Relaxed structures from a DFT study of SiMe2(NMe2)2 adsorbed on hydroxylated monoclinic HfO2(-111), with 2.3 terminal OH and 2.3 bridging OH per nm²

They can include metastable forms and reference structures, such as a clean host or a free molecule. Learned potentials proposed many of the starting structures, and made any amorphous part.

A slab (C6H30Hf36N2O78Si), relaxed in r2SCAN+rVV10 with the first 45 atoms held:
153
Lattice="11.8704 0 0 -4.9449 11.0328 0 0 0 32" pbc="T T F"
H 5.751 0.775 5.004
H 0.148 4.439 5
H 6.411 8.122 5.001
O 6.536 0.742 5.556
O 0.933 4.409 5.553
O 7.196 8.091 5.554
H 7.313 2.317 5.789
H 1.708 5.995 5.787
H -3.897 9.674 5.787
O 7.827 3.063 6.194
O 2.221 6.74 6.193
O -3.384 10.418 6.194
O 10.59 0.437 6.717
O 4.985 4.115 6.717
O -0.62 7.793 6.717
O 4.18 0.523 6.891
O -1.425 4.201 6.891
O 4.84 7.878 6.891
O 1.743 1.992 7.309
Hf 9.5 2.307 7.263
O 8.008 5.67 7.308
Hf 3.895 5.984 7.263
O 2.403 9.348 7.307
Hf -1.71 9.662 7.263
Hf 6.26 0.164 7.485
O 8.253 0.694 7.528
Hf 3.756 2.563 7.468
Hf 0.655 3.841 7.484
O 2.648 4.372 7.528
Hf -1.849 6.241 7.467
Hf 6.92 7.519 7.484
O -2.957 8.05 7.527
Hf 4.416 9.918 7.467
Hf 0.508 0.409 7.787
Hf 6.774 4.087 7.787
Hf 1.168 7.764 7.787
O 5.817 2.115 8.188
O 0.213 5.793 8.187
O 6.478 9.47 8.187
O -0.555 2.245 8.378
O 5.71 5.923 8.378
O 0.104 9.6 8.378
O 8.502 3.201 8.729
O 2.897 6.879 8.728
O -2.708 10.556 8.728
O 3.7 2.765 9.435
O -1.905 6.441 9.432
O 4.358 10.121 9.433
O 6.615 0.149 9.788
O 1.007 3.827 9.793
O 7.273 7.503 9.785
O 0.205 0.305 9.945
O 6.471 3.975 9.939
O 0.864 7.652 9.937
Hf 5.494 1.977 10.294
Hf -0.111 5.65 10.29
Hf 6.151 9.336 10.294
Hf 5.996 5.953 10.536
Hf 0.392 9.631 10.543
O 4.227 0.414 10.616
Hf -0.274 2.286 10.594
O -1.383 4.091 10.61
O 4.883 7.767 10.614
O 9.627 1.678 10.692
O 4.018 5.359 10.672
O -1.585 9.036 10.672
Hf -2.701 10.854 10.747
Hf 8.521 3.491 10.758
Hf 2.904 7.17 10.751
Hf 8.364 0.112 10.986
Hf 2.756 3.798 10.983
Hf -2.849 7.477 10.975
O 8.037 5.467 11.348
O 1.771 1.8 11.352
O 2.428 9.143 11.352
O 7.241 1.951 11.511
O 1.623 5.626 11.515
O -3.975 9.312 11.496
O 4.557 3.007 11.843
O -1.047 6.676 11.843
O 5.208 10.35 11.847
O -0.282 2.573 12.627
O 5.986 6.212 12.566
O 0.375 9.879 12.574
O 3.196 7.188 12.916
O -2.398 10.875 12.912
O 8.82 3.533 12.955
O 2.439 3.666 13.08
O -3.185 7.355 13.059
O 3.08 10.997 13.076
Hf 1.463 1.688 13.487
Hf 7.732 5.356 13.482
Hf 2.126 9.03 13.506
O 5.602 1.388 13.739
Hf 7.603 1.916 13.787
Hf 4.503 3.203 13.804
Hf 1.987 5.596 13.808
Hf -1.105 6.904 13.795
O 6.258 8.745 13.758
Hf -3.618 9.286 13.789
Hf 5.15 10.561 13.814
O -0.008 5.076 13.858
O 0.248 0.093 13.978
O 6.516 3.764 14.02
Hf 5.004 7.139 14.026
O 0.911 7.446 14.014
Hf -0.597 10.824 14.033
Hf -1.289 3.482 14.212
O 9.675 1.544 14.366
O 4.081 5.245 14.405
O -1.55 8.924 14.416
O -2.362 5.402 14.521
O 3.27 1.661 14.568
O 3.912 8.995 14.564
O 0.5 2.688 15.095
O 6.69 6.393 15.098
O 1.078 10.065 15.096
H 1.039 3.414 15.497
H 7.202 7.153 15.478
H 1.613 10.825 15.469
O 7.367 1.246 15.7
O -3.898 8.725 15.739
O 1.826 4.983 15.76
H 11.252 0.229 16.211
H 8.209 1.164 16.18
H 2.691 4.931 16.178
H -3.077 8.672 16.236
H 8.316 4.767 16.346
H 4.89 10.163 16.383
H -1.496 5.773 16.663
H 8.039 3.084 16.831
N 10.091 3.689 16.781
H 0.011 4.866 16.883
C 5.571 10.854 16.906
C 8.645 3.971 17.011
H 0.951 1.589 17.161
C -1.038 4.923 17.169
N 9.745 0.885 17.535
H 6.12 10.233 17.627
Si 10.565 2.366 17.929
H 3.15 10.668 17.88
C 0.538 2.13 18.008
H 8.473 4.319 18.035
H 1.061 3.087 18.073
H -1.113 5.112 18.247
C 8.727 0.34 18.429
H 8.08 1.13 18.806
H 0.759 1.572 18.923
H 4.217 10.838 19.286
C 10.034 2.86 19.658
H 8.972 3.069 19.784
H -1.281 3.73 20.013
H 10.282 2.032 20.327

A slab (C6H30Hf36N2O78Si), relaxed in r2SCAN+rVV10 with the first 45 atoms held:
153
Lattice="11.8704 0 0 -4.9449 11.0328 0 0 0 32" pbc="T T F"
H 5.751 0.775 5.004
H 0.148 4.439 5
H 6.411 8.122 5.001
O 6.536 0.742 5.556
O 0.933 4.409 5.553
O 7.196 8.091 5.554
H 7.313 2.317 5.789
H 1.708 5.995 5.787
H -3.897 9.674 5.787
O 7.827 3.063 6.194
O 2.221 6.74 6.193
O -3.384 10.418 6.194
O 10.59 0.437 6.717
O 4.985 4.115 6.717
O -0.62 7.793 6.717
O 4.18 0.523 6.891
O -1.425 4.201 6.891
O 4.84 7.878 6.891
O 1.743 1.992 7.309
Hf 9.5 2.307 7.263
O 8.008 5.67 7.308
Hf 3.895 5.984 7.263
O 2.403 9.348 7.307
Hf -1.71 9.662 7.263
Hf 6.26 0.164 7.485
O 8.253 0.694 7.528
Hf 3.756 2.563 7.468
Hf 0.655 3.841 7.484
O 2.648 4.372 7.528
Hf -1.849 6.241 7.467
Hf 6.92 7.519 7.484
O -2.957 8.05 7.527
Hf 4.416 9.918 7.467
Hf 0.508 0.409 7.787
Hf 6.774 4.087 7.787
Hf 1.168 7.764 7.787
O 5.817 2.115 8.188
O 0.213 5.793 8.187
O 6.478 9.47 8.187
O -0.555 2.245 8.378
O 5.71 5.923 8.378
O 0.104 9.6 8.378
O 8.502 3.201 8.729
O 2.897 6.879 8.728
O -2.708 10.556 8.728
O 3.697 2.767 9.434
O -1.905 6.443 9.435
O 4.36 10.118 9.432
O 6.613 0.147 9.784
O 1.01 3.826 9.789
O 7.273 7.504 9.793
O 0.204 0.296 9.937
O 6.47 3.984 9.945
O 0.865 7.652 9.938
Hf 5.491 1.981 10.294
Hf -0.111 5.655 10.294
Hf 6.154 9.327 10.29
Hf -0.268 2.276 10.543
Hf 0.39 9.631 10.537
O 4.223 0.412 10.614
O -1.378 4.091 10.616
Hf 5.992 5.964 10.595
O 4.883 7.768 10.609
O 9.626 1.681 10.672
Hf 8.509 3.499 10.748
O 4.022 5.356 10.693
O -1.588 9.036 10.672
Hf 2.916 7.168 10.757
Hf -2.701 10.847 10.751
Hf 8.362 0.122 10.975
Hf 2.758 3.789 10.986
Hf -2.85 7.475 10.983
O 2.431 9.145 11.347
O 1.767 1.788 11.352
O 8.036 5.478 11.353
O 7.235 1.956 11.495
O 1.636 5.629 11.511
O -3.982 9.303 11.516
O 4.547 2.994 11.846
O -1.049 6.684 11.844
O 5.219 10.354 11.842
O -0.285 2.524 12.574
O 5.984 6.254 12.628
O 0.379 9.889 12.567
O 8.813 3.521 12.912
O -2.409 10.866 12.916
O 3.214 7.211 12.954
O 8.025 0 13.058
O 2.419 3.642 13.076
O -3.166 7.343 13.081
Hf 1.467 1.675 13.507
Hf 7.728 5.367 13.488
Hf 2.127 9.034 13.481
O -0.003 5.066 13.741
O 5.598 1.389 13.757
Hf 7.593 1.93 13.786
Hf 4.49 3.206 13.813
Hf 1.998 5.594 13.787
Hf -1.102 6.881 13.805
Hf -3.619 9.273 13.81
Hf 5.161 10.582 13.794
O 6.257 8.753 13.859
O 0.251 0.09 14.014
Hf -1.257 3.469 14.033
O 6.513 3.771 13.968
O 0.911 7.441 14.02
Hf -0.601 10.817 14.027
Hf 4.975 7.16 14.211
O 9.66 1.568 14.415
O 4.07 5.221 14.362
O -1.525 8.922 14.407
O 3.903 9.081 14.52
O 3.252 1.641 14.567
O -2.335 5.339 14.569
O 0.418 2.709 15.097
O 6.761 6.36 15.101
O 1.085 10.071 15.098
H 0.953 3.468 15.47
H 7.299 7.088 15.502
H 1.597 10.831 15.477
O 7.311 1.373 15.738
O 1.766 4.921 15.7
O -3.785 8.659 15.761
H 8.133 1.321 16.235
H 5.712 3.986 16.189
H 2.61 4.832 16.175
H -2.923 8.607 16.185
H 4.356 2.809 16.342
H 2.685 8.435 16.322
H 4.738 9.451 16.675
H 2.409 6.762 16.84
N 4.461 7.367 16.782
C 4.997 3.531 16.875
H 6.251 8.546 16.869
C 3.014 7.654 17.003
H 7.229 5.391 17.225
C 5.205 8.599 17.169
N 4.166 4.543 17.512
H 5.571 2.928 17.592
H 2.582 3.201 17.814
Si 4.921 6.049 17.942
H 2.841 8.022 18.02
C 6.768 5.875 18.082
H 7.251 6.845 18.215
H 5.145 8.782 18.249
C 3.169 3.928 18.385
H 2.475 4.675 18.769
H 6.978 5.278 18.975
H 3.623 3.4 19.236
C 4.299 6.516 19.648
H 3.22 6.638 19.731
H 4.766 7.435 20.008
H 4.591 5.72 20.337

A slab (C6H30Hf36N2O78Si), relaxed in r2SCAN+rVV10 with the first 45 atoms held:
153
Lattice="11.8704 0 0 -4.9449 11.0328 0 0 0 32" pbc="T T F"
H 5.751 0.775 5.004
H 0.148 4.439 5
H 6.411 8.122 5.001
O 6.536 0.742 5.556
O 0.933 4.409 5.553
O 7.196 8.091 5.554
H 7.313 2.317 5.789
H 1.708 5.995 5.787
H -3.897 9.674 5.787
O 7.827 3.063 6.194
O 2.221 6.74 6.193
O -3.384 10.418 6.194
O 10.59 0.437 6.717
O 4.985 4.115 6.717
O -0.62 7.793 6.717
O 4.18 0.523 6.891
O -1.425 4.201 6.891
O 4.84 7.878 6.891
O 1.743 1.992 7.309
Hf 9.5 2.307 7.263
O 8.008 5.67 7.308
Hf 3.895 5.984 7.263
O 2.403 9.348 7.307
Hf -1.71 9.662 7.263
Hf 6.26 0.164 7.485
O 8.253 0.694 7.528
Hf 3.756 2.563 7.468
Hf 0.655 3.841 7.484
O 2.648 4.372 7.528
Hf -1.849 6.241 7.467
Hf 6.92 7.519 7.484
O -2.957 8.05 7.527
Hf 4.416 9.918 7.467
Hf 0.508 0.409 7.787
Hf 6.774 4.087 7.787
Hf 1.168 7.764 7.787
O 5.817 2.115 8.188
O 0.213 5.793 8.187
O 6.478 9.47 8.187
O -0.555 2.245 8.378
O 5.71 5.923 8.378
O 0.104 9.6 8.378
O 8.502 3.201 8.729
O 2.897 6.879 8.728
O -2.708 10.556 8.728
O 3.7 2.765 9.435
O -1.906 6.439 9.433
O 4.358 10.119 9.433
O 6.614 0.151 9.788
O 1.006 3.827 9.795
O 7.273 7.501 9.784
O 0.204 0.305 9.945
O 6.471 3.974 9.939
O 0.864 7.651 9.936
Hf 5.492 1.978 10.294
Hf -0.111 5.651 10.291
Hf 6.153 9.334 10.293
Hf 5.995 5.953 10.539
Hf 0.392 9.63 10.541
O 4.226 0.414 10.618
Hf -0.275 2.285 10.598
O -1.381 4.09 10.615
O 4.884 7.768 10.615
O 9.624 1.678 10.689
O 4.017 5.36 10.671
O -1.585 9.036 10.671
Hf -2.702 10.853 10.747
Hf 8.523 3.493 10.758
Hf 2.905 7.172 10.751
Hf 8.363 0.11 10.981
Hf 2.754 3.799 10.982
Hf -2.849 7.477 10.976
O 8.035 5.467 11.349
O 2.429 9.144 11.349
O 1.771 1.801 11.35
O 7.241 1.954 11.515
O 1.625 5.629 11.515
O -3.976 9.31 11.493
O 4.557 3.014 11.84
O -1.048 6.676 11.843
O 5.21 10.354 11.844
O -0.291 2.55 12.635
O 5.983 6.209 12.57
O 0.376 9.874 12.568
O 3.199 7.197 12.923
O -2.41 10.871 12.911
O 8.821 3.531 12.955
O 2.435 3.664 13.079
O -3.188 7.352 13.059
O 3.08 10.998 13.069
Hf 1.46 1.685 13.487
Hf 7.731 5.355 13.485
Hf 2.126 9.032 13.51
O 5.598 1.385 13.72
O 6.256 8.742 13.743
Hf 7.595 1.918 13.768
Hf 4.5 3.203 13.801
Hf 1.988 5.598 13.807
Hf -1.107 6.903 13.795
Hf -3.621 9.282 13.792
Hf 5.15 10.56 13.806
O -0.009 5.073 13.856
O 0.241 0.091 14.002
O 6.516 3.758 14.025
Hf 5.006 7.142 14.032
O 0.909 7.444 14.005
Hf -0.6 10.82 14.022
Hf -1.285 3.487 14.227
O 9.643 1.543 14.398
O 4.081 5.242 14.399
O -1.554 8.921 14.407
O -2.366 5.401 14.524
O 3.274 1.658 14.557
O 3.919 9.017 14.577
O 0.517 2.685 15.093
O 6.69 6.39 15.099
O 1.058 10.051 15.086
H 1.04 3.409 15.514
H 7.204 7.145 15.485
H 1.582 10.826 15.457
O 7.295 1.195 15.684
O -3.901 8.718 15.737
O 1.829 5.009 15.761
H 8.131 1.006 16.119
H 11.33 0.519 16.199
H 2.69 4.97 16.187
H -3.088 8.671 16.249
H 8.343 4.532 16.34
N -1.627 3.67 16.719
H -1.59 5.776 16.656
H 8.273 2.833 16.828
H 1.522 1.11 16.945
H 0.018 5.03 16.869
H 9.74 0.374 16.994
H 2.557 2.528 17.046
C 8.784 3.778 16.992
C 10.787 0.652 17.135
C -1.035 4.972 17.141
C 1.87 1.89 17.618
Si -0.89 2.376 17.805
H 6.257 10.989 17.87
H 8.602 4.098 18.022
N 0.762 2.645 18.167
H -1.143 5.116 18.224
H 2.446 1.421 18.427
H 1.778 4.45 18.606
C 1.211 3.652 19.107
H 9.019 2.091 19.32
C 10.035 2.478 19.423
H 0.371 4.115 19.624
H 9.957 3.48 19.849
H 1.863 3.203 19.867
H 10.556 1.852 20.152

A slab (C6H30Hf36N2O78Si), relaxed in r2SCAN+rVV10 with the first 45 atoms held:
153
Lattice="11.8704 0 0 -4.9449 11.0328 0 0 0 32" pbc="T T F"
H 5.751 0.775 5.004
H 0.148 4.439 5
H 6.411 8.122 5.001
O 6.536 0.742 5.556
O 0.933 4.409 5.553
O 7.196 8.091 5.554
H 7.313 2.317 5.789
H 1.708 5.995 5.787
H -3.897 9.674 5.787
O 7.827 3.063 6.194
O 2.221 6.74 6.193
O -3.384 10.418 6.194
O 10.59 0.437 6.717
O 4.985 4.115 6.717
O -0.62 7.793 6.717
O 4.18 0.523 6.891
O -1.425 4.201 6.891
O 4.84 7.878 6.891
O 1.743 1.992 7.309
Hf 9.5 2.307 7.263
O 8.008 5.67 7.308
Hf 3.895 5.984 7.263
O 2.403 9.348 7.307
Hf -1.71 9.662 7.263
Hf 6.26 0.164 7.485
O 8.253 0.694 7.528
Hf 3.756 2.563 7.468
Hf 0.655 3.841 7.484
O 2.648 4.372 7.528
Hf -1.849 6.241 7.467
Hf 6.92 7.519 7.484
O -2.957 8.05 7.527
Hf 4.416 9.918 7.467
Hf 0.508 0.409 7.787
Hf 6.774 4.087 7.787
Hf 1.168 7.764 7.787
O 5.817 2.115 8.188
O 0.213 5.793 8.187
O 6.478 9.47 8.187
O -0.555 2.245 8.378
O 5.71 5.923 8.378
O 0.104 9.6 8.378
O 8.502 3.201 8.729
O 2.897 6.879 8.728
O -2.708 10.556 8.728
O 3.699 2.772 9.438
O -1.904 6.444 9.434
O 4.359 10.123 9.433
O 6.611 0.151 9.787
O 1.012 3.825 9.792
O 7.274 7.504 9.784
O 0.205 0.299 9.938
O 6.47 3.978 9.941
O 0.867 7.654 9.939
Hf 5.486 1.982 10.303
Hf -0.11 5.653 10.297
Hf 6.151 9.331 10.294
Hf -0.266 2.277 10.546
Hf 5.998 5.956 10.549
Hf 0.392 9.633 10.544
O 4.223 0.412 10.617
O -1.378 4.091 10.617
O 4.882 7.77 10.611
O 9.625 1.682 10.675
O 4.024 5.359 10.689
O -1.585 9.036 10.675
Hf 8.512 3.495 10.751
Hf 2.907 7.173 10.752
Hf -2.7 10.847 10.752
Hf 8.36 0.121 10.982
Hf 2.762 3.792 11.001
Hf -2.848 7.474 10.983
O 1.769 1.79 11.358
O 8.04 5.473 11.351
O 2.429 9.153 11.353
O 7.235 1.954 11.506
O 1.637 5.628 11.508
O -3.978 9.302 11.505
O -1.05 6.687 11.846
O 5.211 10.362 11.845
O 4.543 2.99 11.866
O -0.283 2.527 12.578
O 6.002 6.245 12.573
O 0.381 9.896 12.578
O 8.815 3.526 12.918
O 3.195 7.221 12.926
O -2.411 10.862 12.915
O 2.416 3.647 13.101
O -3.171 7.339 13.082
O 3.082 11.024 13.078
Hf 1.467 1.672 13.508
Hf 7.742 5.363 13.498
Hf 2.131 9.044 13.507
O -0.008 5.069 13.734
O 5.599 1.393 13.782
Hf 7.591 1.933 13.799
Hf 4.483 3.204 13.847
Hf 1.992 5.605 13.812
Hf -1.104 6.888 13.809
O 6.257 8.752 13.759
Hf -3.621 9.277 13.808
Hf 5.156 10.575 13.806
O 0.245 0.091 14.018
Hf -1.254 3.47 14.036
O 6.514 3.779 13.965
Hf 5 7.152 14.041
O 0.905 7.455 14.011
Hf -0.604 10.817 14.04
O 4.07 5.251 14.341
O 9.666 1.57 14.409
O -1.545 8.923 14.422
O 3.245 1.627 14.565
O -2.339 5.344 14.577
O 3.923 9.047 14.564
O 0.423 2.717 15.104
O 6.698 6.378 15.087
O 1.081 10.068 15.109
H 0.942 3.465 15.5
H 7.213 7.128 15.491
H 1.598 10.817 15.502
O 7.342 1.365 15.748
O 1.72 5.033 15.731
O 7.974 8.665 15.741
H 5.359 3.944 16.018
H 8.172 1.292 16.229
H -3.088 8.62 16.258
H 2.456 5.096 16.362
H 3.256 7.297 16.355
H 3.82 3.121 16.526
H 4.991 6.878 16.679
C 4.838 3.4 16.815
H 5.405 2.492 17.03
C 4.006 7.057 17.126
H 7.332 3.921 17.185
H 8.1 5.506 17.283
H 4.099 7.96 17.747
C 7.535 4.758 17.854
N 3.609 5.897 17.897
H 1.597 6.49 18.039
Si 4.747 4.619 18.232
N 6.304 5.325 18.365
H 7.013 7.292 18.629
H 8.183 4.396 18.666
C 2.418 6.167 18.689
H 2.093 5.271 19.214
C 6.526 6.488 19.199
H 2.594 6.959 19.431
H 3.188 3.241 19.621
H 5.577 6.875 19.577
C 4.152 3.734 19.765
H 4.878 2.959 20.023
H 7.164 6.258 20.063
H 4.064 4.404 20.623
